Relaxed surfaces of Si (C2/m)

Miller indices refer to the conventional cell with roughly a = 13.2 Å, b = 7.6 Å, c = 29.3 Å, beta = 90.0°. A slab's termination, or an adsorbate's site, needn't be the most stable one. Unless it was free, the lattice is the bulk crystal's, which may come from another functional.

A (001) slab (Si74), relaxed in r2SCAN:
74
Lattice="7.6461 0 0 -3.8203 6.6233 0 0 0 42.2567" pbc="T T F"
Si 3.245 2.542 6.985
Si 7.071 0.332 7.635
Si 3.248 0.44 8.259
Si 1.432 3.589 8.262
Si 5.067 3.59 8.259
Si -0.574 2.39 8.768
Si -2.614 5.926 8.769
Si 1.468 5.927 8.768
Si 3.255 2.537 9.391
Si -0.579 2.545 11.173
Si -2.484 5.851 11.174
Si 1.332 5.854 11.173
Si 3.242 2.544 11.669
Si -0.576 4.749 11.99
Si 1.261 1.397 12.098
Si 5.224 1.399 12.098
Si 3.246 4.833 12.098
Si -0.577 4.75 14.364
Si 1.305 1.422 14.456
Si 5.184 1.422 14.455
Si 3.246 4.783 14.456
Si 3.244 0.323 15.199
Si 1.325 3.651 15.2
Si 5.167 3.651 15.199
Si 7.067 0.334 15.306
Si 3.243 0.329 17.563
Si 7.066 0.335 17.642
Si 1.328 3.649 17.563
Si 5.161 3.65 17.563
Si 3.245 2.542 18.344
Si -0.579 2.555 18.386
Si -2.478 5.848 18.386
Si 1.323 5.848 18.386
Si 3.243 2.543 20.701
Si -0.58 2.552 20.742
Si -2.483 5.851 20.742
Si 1.325 5.851 20.742
Si 1.339 1.444 21.515
Si 5.147 1.444 21.515
Si 3.244 4.742 21.515
Si -0.579 4.751 21.556
Si 1.34 1.447 23.87
Si 5.142 1.446 23.871
Si 3.243 4.739 23.87
Si -0.581 4.752 23.912
Si 7.064 0.336 24.615
Si 3.241 0.342 24.694
Si 1.336 3.645 24.693
Si 5.149 3.645 24.694
Si 7.063 0.337 26.951
Si 3.24 0.348 27.057
Si 1.338 3.643 27.057
Si 5.143 3.643 27.057
Si -0.582 2.512 27.801
Si -2.52 5.872 27.802
Si 1.359 5.873 27.801
Si 3.24 2.545 27.892
Si -0.582 2.462 30.158
Si -2.56 5.895 30.159
Si 1.402 5.897 30.158
Si 3.24 2.545 30.267
Si -0.578 4.75 30.588
Si 1.332 1.441 31.084
Si 5.148 1.443 31.083
Si 3.243 4.749 31.084
Si -0.591 4.758 32.865
Si 1.195 1.368 33.489
Si 5.278 1.368 33.488
Si 3.238 4.904 33.489
Si 3.236 0.231 33.998
Si 1.232 3.705 33.994
Si 5.243 3.705 33.998
Si 7.059 0.339 34.622
Si -0.582 4.752 35.272

A (111) slab (Si296), relaxed in r2SCAN with the first 108 atoms held:
296
Lattice="15.2921 0 0 -3.2448 30.1584 0 0 0 26.5075" pbc="T T F"
Si 1.931 3.484 11.124
Si 5.73 3.493 11.113
Si 9.577 3.484 11.124
Si 13.376 3.493 11.113
Si -1.404 14.837 11.069
Si 6.242 14.837 11.069
Si 2.485 14.812 11.185
Si 10.131 14.812 11.185
Si -0.032 9.349 11.383
Si 7.614 9.349 11.383
Si 3.768 10.026 11.397
Si 11.414 10.026 11.397
Si 0.592 21.316 11.609
Si 8.238 21.316 11.609
Si 4.417 21.467 11.615
Si 12.063 21.467 11.615
Si -1.355 17.166 11.68
Si 2.499 17.15 11.731
Si 6.291 17.166 11.68
Si 10.145 17.15 11.731
Si -0.166 11.823 12.049
Si 7.48 11.823 12.049
Si -1.319 27.725 11.966
Si 2.482 27.73 11.963
Si 6.327 27.725 11.966
Si 10.128 27.73 11.963
Si 0.588 23.62 12.148
Si 8.234 23.62 12.148
Si 4.412 23.733 12.156
Si 12.058 23.733 12.156
Si 0.006 3.927 12.4
Si 7.652 3.927 12.4
Si 3.836 4.084 12.378
Si 11.482 4.084 12.378
Si -1.318 30.016 12.509
Si 2.478 30.022 12.505
Si 6.328 30.016 12.509
Si 10.124 30.022 12.505
Si 1.732 10.331 12.611
Si 9.378 10.331 12.611
Si 5.732 10.246 12.713
Si 13.378 10.246 12.713
Si 3.845 6.421 12.926
Si 11.491 6.421 12.926
Si 4.409 17.842 12.932
Si 12.055 17.842 12.932
Si 0.003 6.204 12.984
Si 7.649 6.204 12.984
Si 0.567 17.624 12.99
Si 8.213 17.624 12.99
Si -1.32 13.799 13.203
Si 6.326 13.799 13.203
Si 2.68 13.714 13.305
Si 10.326 13.714 13.305
Si -1.31 24.182 13.411
Si 2.486 24.188 13.407
Si 6.336 24.182 13.411
Si 10.132 24.188 13.407
Si 0.577 19.961 13.538
Si 8.223 19.961 13.538
Si 4.406 20.118 13.516
Si 12.052 20.118 13.516
Si 0.001 0.312 13.76
Si 7.647 0.312 13.76
Si 3.824 0.425 13.768
Si 11.47 0.425 13.768
Si 4.578 12.222 13.867
Si 12.224 12.222 13.867
Si 2.487 26.479 13.95
Si 10.133 26.479 13.95
Si -1.315 26.474 13.953
Si 6.331 26.474 13.953
Si 1.914 6.895 14.185
Si 5.768 6.879 14.236
Si 9.56 6.895 14.185
Si 13.414 6.879 14.236
Si -0.005 2.578 14.3
Si 7.641 2.578 14.3
Si 3.82 2.729 14.307
Si 11.466 2.729 14.307
Si 0.645 14.019 14.519
Si 8.291 14.019 14.519
Si 4.445 14.696 14.533
Si 12.091 14.696 14.533
Si 1.928 9.233 14.731
Si 9.574 9.233 14.731
Si 5.816 9.208 14.847
Si 13.462 9.208 14.847
Si -1.318 20.552 14.803
Si 2.482 20.562 14.792
Si 6.328 20.552 14.803
Si 10.128 20.562 14.792
Si 0.619 16.377 15.005
Si 8.265 16.377 15.005
Si 4.452 16.882 15.047
Si 12.098 16.882 15.047
Si 0.586 27.03 15.209
Si 4.409 26.96 15.209
Si 8.232 27.03 15.209
Si 12.055 26.96 15.209
Si -1.317 22.855 15.349
Si 2.486 22.862 15.344
Si 6.329 22.855 15.349
Si 10.132 22.862 15.344
Si 1.872 3.182 15.543
Si 9.518 3.182 15.543
Si 5.761 3.163 15.555
Si 13.407 3.163 15.555
Si -0.922 14.799 6.481
Si 6.724 14.799 6.481
Si -1.996 25.621 7.016
Si 5.65 25.621 7.016
Si 0.589 20.603 7.136
Si 8.235 20.603 7.136
Si 6.98 1.962 7.348
Si 14.626 1.962 7.348
Si 2.547 27.978 7.296
Si 10.193 27.978 7.296
Si 3.814 4.283 7.645
Si 11.46 4.283 7.645
Si 3.37 25.869 7.553
Si 11.016 25.869 7.553
Si 6.413 8.804 7.661
Si 14.059 8.804 7.661
Si 4.698 2.213 7.913
Si 12.344 2.213 7.913
Si -0.183 12.947 7.902
Si 7.463 12.947 7.902
Si 4.46 20.621 7.889
Si 12.106 20.621 7.889
Si -1.409 27.61 7.919
Si 6.238 27.61 7.919
Si 5.25 15.73 8.154
Si 12.896 15.73 8.154
Si 0.011 16.159 8.161
Si 7.657 16.159 8.161
Si 2.428 21.725 8.248
Si 10.074 21.725 8.248
Si -0.144 3.944 8.325
Si 7.502 3.944 8.325
Si 5.886 11.127 8.308
Si 13.532 11.127 8.308
Si -1.189 21.791 8.256
Si 6.457 21.791 8.256
Si 1.757 11.323 8.373
Si 9.403 11.323 8.373
Si 0.955 9.059 8.495
Si 8.601 9.059 8.495
Si 4.473 18.19 8.5
Si 12.119 18.19 8.5
Si 0.55 18.47 8.502
Si 8.196 18.47 8.502
Si 0.668 28.353 8.678
Si 8.315 28.353 8.678
Si 4.321 28.598 8.711
Si 11.967 28.598 8.711
Si 2.5 24.103 8.791
Si 10.146 24.103 8.791
Si -1.345 24.164 8.773
Si 6.301 24.164 8.773
Si 1.952 4.708 9.036
Si 9.599 4.708 9.036
Si 5.573 4.957 9.05
Si 13.219 4.957 9.05
Si 3.816 0.52 9.237
Si 11.462 0.52 9.237
Si -0.037 0.72 9.265
Si 7.609 0.72 9.265
Si 5.719 7.285 9.491
Si 13.365 7.285 9.491
Si 3.917 11.71 9.508
Si 11.563 11.71 9.508
Si 1.887 7.071 9.588
Si 9.533 7.071 9.588
Si 0.528 14.486 9.771
Si 8.174 14.486 9.771
Si 2.512 18.478 9.81
Si 10.158 18.478 9.81
Si -0.047 11.071 9.862
Si 7.599 11.071 9.862
Si 4.33 14.184 9.859
Si 11.976 14.184 9.859
Si -1.334 18.602 9.882
Si 6.312 18.602 9.882
Si 0.585 24.78 10.051
Si 4.422 24.833 10.082
Si 8.231 24.78 10.051
Si 12.068 24.833 10.082
Si 2.545 20.764 10.406
Si 10.191 20.764 10.406
Si -1.353 20.862 10.416
Si 6.293 20.862 10.416
Si 1.921 1.181 10.506
Si 9.567 1.181 10.506
Si 5.71 1.172 10.562
Si 13.356 1.172 10.562
Si 0.586 27.11 10.682
Si 8.232 27.11 10.682
Si 4.417 27.189 10.657
Si 12.063 27.189 10.657
Si 3.805 7.704 10.845
Si 11.451 7.704 10.845
Si -0.049 7.145 10.881
Si 7.597 7.145 10.881
Si 0.57 29.313 15.809
Si 4.379 29.259 15.765
Si 8.216 29.313 15.809
Si 12.025 29.259 15.765
Si 0.099 10.071 15.929
Si 7.745 10.071 15.929
Si 1.971 5.553 16.11
Si 9.617 5.553 16.11
Si 3.836 9.843 16.061
Si 11.482 9.843 16.061
Si 5.813 5.516 16.19
Si 13.459 5.516 16.19
Si 2.465 17.031 16.221
Si 10.111 17.031 16.221
Si 4.159 12.311 16.253
Si 11.805 12.311 16.253
Si -1.197 16.91 16.334
Si 6.449 16.91 16.334
Si 0.328 12.532 16.407
Si 7.974 12.532 16.407
Si 4.415 23.175 16.663
Si 12.061 23.175 16.663
Si 0.556 23.382 16.696
Si 8.202 23.382 16.696
Si -1.353 19.337 16.806
Si 2.418 19.298 16.815
Si 6.293 19.337 16.806
Si 10.064 19.298 16.815
Si -1.381 29.747 17.058
Si 6.265 29.747 17.058
Si 2.477 29.894 17.091
Si 10.123 29.894 17.091
Si 4.308 25.483 17.211
Si 11.954 25.483 17.211
Si 0.627 25.736 17.217
Si 8.273 25.736 17.217
Si 3.876 6.059 17.434
Si 11.522 6.059 17.434
Si 0.087 6.338 17.39
Si 7.733 6.338 17.39
Si 1.817 1.87 17.565
Si 9.463 1.87 17.565
Si 5.821 2.059 17.641
Si 13.467 2.059 17.641
Si 2.319 13.158 17.571
Si 6.003 13.154 17.608
Si 9.965 13.158 17.571
Si 13.649 13.154 17.608
Si 0.181 8.758 17.893
Si 7.827 8.758 17.893
Si 4.12 8.367 18.003
Si 11.766 8.367 18.003
Si -1.439 26.507 17.989
Si 6.207 26.507 17.989
Si 2.349 15.639 18.098
Si 9.995 15.639 18.098
Si 5.891 15.56 18.221
Si 13.537 15.56 18.221
Si 4.357 19.2 18.156
Si 12.003 19.2 18.156
Si 0.503 19.393 18.187
Si 8.149 19.393 18.187
Si 5.138 21.462 18.191
Si 12.784 21.462 18.191
Si -0.214 21.625 18.157
Si 7.432 21.625 18.157
Si 3.74 2.839 18.367
Si 11.386 2.839 18.367
Si 3.364 28.167 18.374
Si 11.01 28.167 18.374
Si 2.281 9.635 18.509
Si 9.927 9.635 18.509
Si 0.257 16.723 18.477
Si 7.903 16.723 18.477
Si 2.51 26.073 18.615
Si 10.156 26.073 18.615
Si 0.923 4.616 18.714
Si 8.569 4.616 18.714
Si 5.092 11.368 18.811
Si 12.739 11.368 18.811
Si 0.062 2.521 18.988
Si 7.708 2.521 18.988
Si -2.014 28.475 18.959
Si 5.632 28.475 18.959
Si 5.925 9.26 19.207
Si 13.571 9.26 19.207
Si 3.199 4.813 19.34
Si 10.845 4.813 19.34
Si 4.142 16.8 19.34
Si 11.788 16.8 19.34
Si 2.847 11.7 19.389
Si 10.493 11.7 19.389

A (22-1) slab (Si296), relaxed in r2SCAN with the first 111 atoms held:
296
Lattice="7.6461 0 0 -2.6583 58.9901 0 0 0 26.9266" pbc="T T F"
Si 1.938 9.726 11.186
Si 5.654 9.745 11.151
Si 4.426 39.442 11.167
Si 0.584 39.255 11.293
Si 1.935 7.395 11.424
Si 5.693 7.409 11.407
Si 2.486 26.606 11.358
Si 6.329 26.601 11.365
Si 4.417 37.053 11.415
Si 4.995 56.103 11.385
Si 1.172 56.213 11.356
Si 0.587 36.912 11.487
Si 6.328 24.246 11.604
Si 2.482 24.251 11.59
Si 4.999 53.75 11.63
Si 1.178 53.895 11.587
Si 3.768 13.185 11.836
Si -0.166 15.096 11.863
Si -0.032 12.541 12.045
Si 2.509 42.689 11.951
Si 3.793 10.798 12.149
Si 0.584 29.893 12.131
Si -1.249 42.704 12.069
Si 4.983 46.757 12.1
Si 1.906 0.405 12.15
Si 5.75 0.401 12.155
Si 4.407 29.828 12.154
Si 2.495 40.301 12.202
Si -0.039 10.307 12.276
Si 6.326 17.342 12.306
Si -1.298 40.303 12.255
Si 2.68 17.295 12.429
Si 0.585 27.55 12.363
Si 4.407 27.479 12.392
Si 1.061 46.322 12.423
Si 3.097 57.048 12.394
Si -0.753 57.053 12.389
Si 3.827 3.616 12.949
Si 0.005 3.686 12.921
Si 1.732 13.871 12.883
Si -1.343 33.108 12.919
Si 2.507 33.103 12.924
Si 0.693 43.833 12.89
Si 5.732 13.824 13.007
Si 4.452 20.859 13.037
Si -0.741 49.854 13.111
Si 3.052 49.853 13.058
Si 0.005 1.338 13.159
Si 3.828 1.272 13.182
Si 0.619 20.368 13.164
Si -1.338 30.765 13.158
Si 2.506 30.761 13.162
Si 4.417 43.399 13.213
Si 3.003 47.452 13.244
Si 4.445 18.625 13.268
Si 4.578 16.069 13.449
Si -0.754 47.466 13.361
Si 0.645 17.981 13.477
Si 1.931 6.915 13.723
Si 5.73 6.92 13.709
Si 0.576 36.261 13.725
Si 4.401 36.406 13.682
Si 1.167 53.243 13.825
Si 5.73 4.565 13.948
Si 2.477 23.77 13.888
Si 6.366 23.757 13.906
Si 4.405 34.053 13.928
Si 4.984 53.102 13.898
Si 1.927 4.56 13.955
Si 0.582 33.943 13.957
Si 1.17 50.901 14.02
Si 2.474 21.44 14.127
Si 4.974 50.714 14.145
Si 6.405 21.421 14.162
Si 2.415 39.574 14.446
Si 3.845 10.281 14.462
Si -1.301 39.555 14.481
Si 0.003 10.094 14.588
Si 3.836 7.893 14.71
Si 4.414 26.942 14.68
Si 0.591 27.052 14.65
Si -1.304 37.225 14.719
Si 2.453 37.238 14.702
Si -0.754 56.435 14.653
Si 3.09 56.43 14.66
Si 0.006 7.751 14.782
Si 4.418 24.589 14.925
Si 0.597 24.734 14.882
Si -0.757 54.08 14.885
Si 3.089 54.075 14.899
Si 0.528 43.014 15.131
Si 1.928 13.529 15.246
Si 4.241 44.926 15.158
Si 4.375 42.37 15.34
Si 0.003 0.733 15.425
Si 3.826 0.667 15.448
Si 5.816 13.543 15.364
Si 4.402 17.596 15.395
Si -1.333 30.234 15.445
Si 2.511 30.23 15.449
Si 0.554 40.627 15.444
Si 1.914 11.14 15.496
Si 5.768 11.142 15.549
Si 4.368 40.136 15.57
Si 3.087 47.171 15.6
Si 0.48 17.162 15.718
Si 2.516 27.887 15.689
Si 6.312 27.892 15.683
Si -0.559 47.124 15.724
Si 1.168 57.309 15.686
Si 4.992 57.379 15.658
Si 5.818 6.399 6.936
Si 4.463 35.947 6.982
Si 1.14 52.486 7.229
Si 2.496 22.992 7.276
Si 1.278 4.03 7.419
Si -0.06 33.587 7.412
Si 0.103 9.79 7.499
Si -2.018 50.247 7.457
Si 5.607 20.712 7.593
Si -1.29 39.377 7.585
Si 1.809 6.218 7.698
Si 4.362 26.519 7.714
Si 0.435 35.781 7.727
Si -0.676 55.963 7.723
Si 0.178 14.25 7.766
Si 6.649 4.487 7.852
Si 6.11 22.902 7.896
Si 5.309 34.025 7.861
Si 5.174 52.426 7.881
Si -0.058 7.507 8.041
Si 0.823 44.633 8.046
Si 3.325 21.042 8.083
Si -1.421 37.08 8.071
Si 0.242 50.574 8.053
Si 3.921 7.14 8.154
Si 4.268 24.23 8.167
Si 2.549 36.7 8.166
Si -0.6 53.693 8.246
Si 4.477 42.526 8.341
Si 3.059 53.325 8.317
Si 3.908 9.503 8.386
Si 0.577 23.802 8.369
Si 2.56 39.049 8.435
Si 3.873 0.135 8.488
Si 2.472 29.623 8.523
Si 0.617 26.147 8.619
Si 3.058 55.653 8.587
Si 5.899 12.939 8.695
Si 5.963 10.527 8.827
Si 2.034 12.929 8.789
Si 1.872 10.519 8.899
Si 4.196 16.367 8.887
Si 4.543 40.19 8.858
Si 6.207 27.144 9.041
Si 2.58 27.312 9.043
Si 0.528 40.033 8.959
Si 0.763 42.469 9.032
Si -2.516 56.6 9.043
Si 1.098 56.821 9.026
Si 2.679 45.785 9.201
Si -0.945 45.749 9.309
Si -1.288 29.454 9.359
Si -2.629 58.9 9.361
Si 1.875 3.264 9.579
Si 5.777 3.254 9.62
Si 4.001 14.082 9.597
Si 0.323 16.095 9.593
Si 4.425 32.777 9.615
Si 0.541 32.854 9.587
Si 4.947 49.542 9.606
Si 6.231 19.869 9.718
Si -1.382 43.3 9.713
Si 4.749 47.106 9.691
Si 2.06 0.914 9.795
Si 5.653 0.909 9.819
Si 2.412 19.772 9.807
Si 4.305 30.409 9.796
Si 0.715 30.498 9.818
Si 2.878 43.484 9.798
Si 1.061 49.353 9.85
Si 0.117 13.517 10.015
Si 6.033 17.459 9.971
Si 2.424 17.324 10.088
Si 0.909 46.939 10.186
Si 0.015 6.621 10.319
Si -1.311 36.151 10.335
Si 3.821 6.454 10.421
Si 4.42 23.373 10.46
Si 2.52 36.083 10.45
Si -0.749 52.861 10.542
Si 3.818 4.12 10.603
Si 0.031 4.25 10.649
Si 2.5 33.713 10.606
Si 3.056 52.816 10.636
Si 4.365 20.971 10.69
Si 0.577 23.206 10.662
Si -1.327 33.77 10.669
Si 3.02 50.399 10.736
Si 0.523 20.792 10.799
Si -0.835 50.436 10.83
Si 4.881 44.649 11.172
Si 0.136 14.748 16.135
Si 5.759 4.048 16.23
Si -1.532 43.736 16.153
Si 1.205 45.597 16.173
Si 1.925 4.108 16.304
Si 0.576 33.563 16.281
Si 4.416 33.64 16.282
Si 2.568 43.422 16.345
Si 1.931 1.695 16.422
Si 2.39 20.691 16.405
Si 6.254 20.689 16.382
Si 4.407 31.24 16.418
Si 4.984 50.228 16.425
Si 1.132 50.552 16.401
Si 5.748 1.636 16.52
Si 3.847 13.705 16.472
Si 0.571 31.144 16.535
Si 2.412 18.278 16.58
Si 6.257 18.287 16.677
Si 1.234 48.271 16.692
Si 5.082 47.854 16.829
Si 0.128 7.448 17.142
Si 3.827 7.526 17.06
Si -1.202 37.047 17.066
Si 2.398 37.054 17.058
Si 4.195 23.968 17.224
Si 0.629 24.098 17.211
Si -0.624 53.599 17.216
Si -0.03 5.036 17.328
Si 3.869 5.114 17.259
Si -1.305 34.622 17.296
Si 2.512 34.646 17.279
Si 2.988 53.666 17.264
Si 4.345 21.596 17.415
Si 0.498 21.732 17.385
Si 4.427 38.269 17.391
Si 3.095 51.321 17.415
Si -0.856 51.27 17.482
Si 5.814 8.665 17.617
Si 4.079 15.678 17.562
Si 6.203 25.017 17.667
Si 5.031 54.651 17.678
Si 0.635 40.309 17.772
Si 1.921 10.813 17.855
Si 5.917 10.981 17.965
Si 2.358 27.172 18.01
Si 6.367 27.33 17.994
Si 1.256 56.703 18.02
Si 4.873 56.933 18.015
Si 4.609 40.468 18.124
Si 1.992 8.442 18.206
Si 2.576 41.642 18.219
Si 3.865 12.157 18.258
Si 0.619 37.946 18.335
Si 0.264 14.218 18.419
Si 4.317 28.337 18.437
Si 2.448 24.857 18.527
Si -1.186 43.836 18.46
Si 0.846 45.149 18.481
Si -0.701 57.88 18.456
Si 1.139 54.397 18.556
Si 4.333 30.672 18.724
Si 5.605 0.832 18.825
Si 1.96 1.21 18.752
Si 0.662 30.285 18.817
Si -1.09 41.487 18.838
Si 2.81 43.883 18.773
Si 1.036 47.508 18.924
Si 4.728 3.883 19.024
Si 0.18 11.887 19.03
Si 2.284 17.875 18.953
Si 1.603 33.376 18.993
Si 5.902 15.314 19.051
Si 2.255 15.483 19.079
Si 6.25 17.635 19.058
Si 4.687 47.032 19.12
Si 7.481 2.108 19.162
Si -0.439 20.612 19.199
Si -1.198 31.586 19.151
Si 3.88 50.075 19.196
Si 0.568 27.998 19.304
Si 3.029 57.551 19.332
Si 4.355 18.873 19.38
Si -0.675 33.772 19.418
Si -1.087 48.364 19.382
Si 7.001 4.296 19.493
Si 4.926 21.057 19.648
Si 4.733 44.767 19.748
Si -1.505 50.58 19.684
Si 4.02 14.103 19.814
Si 3.866 1.983 19.913
Si 2.418 31.445 19.865
Si 0.411 18.719 20.11
Si 2.944 48.216 20.164

A (22-1) slab (Si296), relaxed in r2SCAN with the first 111 atoms held:
296
Lattice="7.6461 0 0 -2.6583 58.9901 0 0 0 26.9266" pbc="T T F"
Si 1.938 9.726 11.186
Si 5.654 9.745 11.151
Si 4.426 39.442 11.167
Si 0.584 39.255 11.293
Si 1.935 7.395 11.424
Si 5.693 7.409 11.407
Si 2.486 26.606 11.358
Si 6.329 26.601 11.365
Si 4.417 37.053 11.415
Si 4.995 56.103 11.385
Si 1.172 56.213 11.356
Si 0.587 36.912 11.487
Si 6.328 24.246 11.604
Si 2.482 24.251 11.59
Si 4.999 53.75 11.63
Si 1.178 53.895 11.587
Si 3.768 13.185 11.836
Si -0.166 15.096 11.863
Si -0.032 12.541 12.045
Si 2.509 42.689 11.951
Si 3.793 10.798 12.149
Si 0.584 29.893 12.131
Si -1.249 42.704 12.069
Si 4.983 46.757 12.1
Si 1.906 0.405 12.15
Si 5.75 0.401 12.155
Si 4.407 29.828 12.154
Si 2.495 40.301 12.202
Si -0.039 10.307 12.276
Si 6.326 17.342 12.306
Si -1.298 40.303 12.255
Si 2.68 17.295 12.429
Si 0.585 27.55 12.363
Si 4.407 27.479 12.392
Si 1.061 46.322 12.423
Si 3.097 57.048 12.394
Si -0.753 57.053 12.389
Si 3.827 3.616 12.949
Si 0.005 3.686 12.921
Si 1.732 13.871 12.883
Si -1.343 33.108 12.919
Si 2.507 33.103 12.924
Si 0.693 43.833 12.89
Si 5.732 13.824 13.007
Si 4.452 20.859 13.037
Si -0.741 49.854 13.111
Si 3.052 49.853 13.058
Si 0.005 1.338 13.159
Si 3.828 1.272 13.182
Si 0.619 20.368 13.164
Si -1.338 30.765 13.158
Si 2.506 30.761 13.162
Si 4.417 43.399 13.213
Si 3.003 47.452 13.244
Si 4.445 18.625 13.268
Si 4.578 16.069 13.449
Si -0.754 47.466 13.361
Si 0.645 17.981 13.477
Si 1.931 6.915 13.723
Si 5.73 6.92 13.709
Si 0.576 36.261 13.725
Si 4.401 36.406 13.682
Si 1.167 53.243 13.825
Si 5.73 4.565 13.948
Si 2.477 23.77 13.888
Si 6.366 23.757 13.906
Si 4.405 34.053 13.928
Si 4.984 53.102 13.898
Si 1.927 4.56 13.955
Si 0.582 33.943 13.957
Si 1.17 50.901 14.02
Si 2.474 21.44 14.127
Si 4.974 50.714 14.145
Si 6.405 21.421 14.162
Si 2.415 39.574 14.446
Si 3.845 10.281 14.462
Si -1.301 39.555 14.481
Si 0.003 10.094 14.588
Si 3.836 7.893 14.71
Si 4.414 26.942 14.68
Si 0.591 27.052 14.65
Si -1.304 37.225 14.719
Si 2.453 37.238 14.702
Si -0.754 56.435 14.653
Si 3.09 56.43 14.66
Si 0.006 7.751 14.782
Si 4.418 24.589 14.925
Si 0.597 24.734 14.882
Si -0.757 54.08 14.885
Si 3.089 54.075 14.899
Si 0.528 43.014 15.131
Si 1.928 13.529 15.246
Si 4.241 44.926 15.158
Si 4.375 42.37 15.34
Si 0.003 0.733 15.425
Si 3.826 0.667 15.448
Si 5.816 13.543 15.364
Si 4.402 17.596 15.395
Si -1.333 30.234 15.445
Si 2.511 30.23 15.449
Si 0.554 40.627 15.444
Si 1.914 11.14 15.496
Si 5.768 11.142 15.549
Si 4.368 40.136 15.57
Si 3.087 47.171 15.6
Si 0.48 17.162 15.718
Si 2.516 27.887 15.689
Si 6.312 27.892 15.683
Si -0.559 47.124 15.724
Si 1.168 57.309 15.686
Si 4.992 57.379 15.658
Si 5.821 6.397 6.943
Si 4.463 35.94 6.981
Si 1.138 52.481 7.229
Si 2.5 22.985 7.276
Si 1.281 4.023 7.415
Si -0.06 33.582 7.411
Si 0.105 9.784 7.499
Si -2.019 50.238 7.451
Si 5.609 20.702 7.59
Si -1.294 39.367 7.599
Si 1.81 6.213 7.703
Si 4.362 26.51 7.715
Si 0.438 35.777 7.723
Si -0.675 55.955 7.726
Si 0.176 14.251 7.75
Si 6.653 4.483 7.854
Si 6.114 22.893 7.891
Si 5.309 34.019 7.861
Si 5.171 52.419 7.874
Si -0.056 7.506 8.046
Si 0.832 44.638 8.022
Si 0.24 50.568 8.05
Si 3.329 21.036 8.083
Si -1.422 37.07 8.071
Si 3.922 7.137 8.157
Si 4.272 24.221 8.17
Si 2.551 36.698 8.165
Si -0.603 53.685 8.247
Si 4.473 42.527 8.343
Si 3.058 53.32 8.314
Si 3.91 9.5 8.405
Si 0.579 23.796 8.365
Si 2.558 39.048 8.429
Si 3.872 0.129 8.493
Si 2.472 29.613 8.54
Si 0.614 26.14 8.612
Si 3.059 55.649 8.58
Si 5.903 12.935 8.692
Si 5.968 10.53 8.83
Si 2.035 12.929 8.78
Si 1.87 10.522 8.902
Si 4.204 16.359 8.893
Si 4.538 40.192 8.859
Si 6.207 27.14 9.037
Si 2.579 27.301 9.042
Si 0.527 40.033 8.954
Si 0.743 42.467 9.007
Si -2.517 56.597 9.041
Si 1.099 56.815 9.027
Si 2.687 45.774 9.204
Si -1.289 29.448 9.35
Si -0.936 45.748 9.299
Si -2.628 58.896 9.355
Si 5.776 3.25 9.619
Si 1.874 3.261 9.578
Si 4.005 14.071 9.598
Si 0.332 16.092 9.598
Si 4.424 32.773 9.615
Si 0.541 32.851 9.587
Si 4.948 49.542 9.604
Si 6.232 19.865 9.718
Si -1.392 43.311 9.723
Si 4.756 47.104 9.688
Si 2.06 0.911 9.798
Si 5.653 0.905 9.819
Si 2.415 19.766 9.807
Si 4.307 30.406 9.8
Si 0.712 30.495 9.82
Si 2.842 43.457 9.784
Si 1.064 49.351 9.85
Si 0.123 13.516 10.011
Si 6.04 17.454 9.971
Si 2.432 17.319 10.087
Si 0.915 46.938 10.183
Si 0.016 6.615 10.322
Si -1.312 36.148 10.337
Si 3.82 6.451 10.421
Si 2.52 36.081 10.449
Si 4.42 23.369 10.462
Si -0.749 52.859 10.542
Si 3.817 4.118 10.603
Si 0.03 4.247 10.649
Si 2.5 33.712 10.606
Si 3.056 52.815 10.632
Si 4.367 20.968 10.691
Si 0.578 23.204 10.659
Si -1.327 33.767 10.668
Si 3.021 50.399 10.736
Si 0.524 20.789 10.798
Si -0.834 50.433 10.83
Si 4.851 44.652 11.17
Si 0.135 14.747 16.137
Si 5.755 4.045 16.23
Si -1.529 43.728 16.16
Si 1.206 45.602 16.179
Si 1.921 4.104 16.302
Si 0.577 33.563 16.279
Si 4.418 33.64 16.282
Si 2.566 43.424 16.349
Si 1.93 1.694 16.424
Si 2.391 20.692 16.405
Si 6.257 20.691 16.383
Si 4.407 31.242 16.419
Si 4.986 50.229 16.426
Si 1.135 50.553 16.399
Si 5.749 1.635 16.523
Si 3.848 13.712 16.472
Si 0.57 31.145 16.536
Si 2.412 18.28 16.583
Si 6.258 18.289 16.677
Si 1.231 48.273 16.695
Si 5.079 47.855 16.831
Si 0.084 7.426 17.133
Si 3.857 7.507 17.058
Si -1.201 37.041 17.067
Si 2.397 37.05 17.057
Si 4.206 23.968 17.219
Si 0.634 24.097 17.21
Si -0.624 53.602 17.214
Si -0.033 5.014 17.342
Si 3.863 5.098 17.271
Si -1.301 34.616 17.302
Si 2.513 34.643 17.28
Si 2.987 53.669 17.261
Si 4.346 21.597 17.415
Si 0.5 21.733 17.388
Si 4.428 38.257 17.406
Si 3.097 51.325 17.414
Si -0.852 51.274 17.479
Si 4.066 15.687 17.565
Si 5.807 8.668 17.67
Si 6.212 25.018 17.678
Si 5.03 54.648 17.691
Si 0.639 40.312 17.77
Si 1.913 10.873 17.87
Si 1.977 8.502 18.015
Si 5.912 10.992 17.959
Si 2.366 27.179 18.009
Si 6.373 27.329 17.997
Si 1.254 56.705 18.02
Si 4.872 56.93 18.017
Si 4.599 40.469 18.102
Si 2.572 41.654 18.217
Si 3.874 12.184 18.273
Si 0.62 37.95 18.329
Si 0.254 14.233 18.424
Si 4.327 28.34 18.443
Si 2.456 24.864 18.51
Si -1.192 43.861 18.463
Si 0.851 45.158 18.489
Si -0.704 57.876 18.463
Si 1.139 54.399 18.554
Si 4.34 30.675 18.724
Si 5.608 0.832 18.827
Si 1.958 1.208 18.752
Si 0.665 30.291 18.82
Si -1.096 41.505 18.793
Si 2.815 43.891 18.777
Si 1.043 47.515 18.933
Si 4.733 3.88 19.04
Si 2.277 17.884 18.958
Si 1.602 33.381 18.999
Si 0.159 11.905 19.054
Si 5.889 15.328 19.053
Si 2.248 15.492 19.085
Si 6.245 17.648 19.06
Si 4.693 47.037 19.125
Si 7.481 2.11 19.167
Si -0.443 20.622 19.204
Si -1.194 31.594 19.153
Si 3.883 50.084 19.198
Si 0.574 28.004 19.298
Si 3.027 57.551 19.33
Si 4.349 18.884 19.384
Si -0.674 33.781 19.433
Si -1.08 48.369 19.392
Si 7.004 4.299 19.518
Si 4.921 21.068 19.653
Si -1.503 50.585 19.68
Si 4.012 14.118 19.841
Si 4.731 44.775 19.769
Si 3.865 1.979 19.914
Si 2.424 31.451 19.862
Si 0.405 18.728 20.115
Si 2.952 48.224 20.168
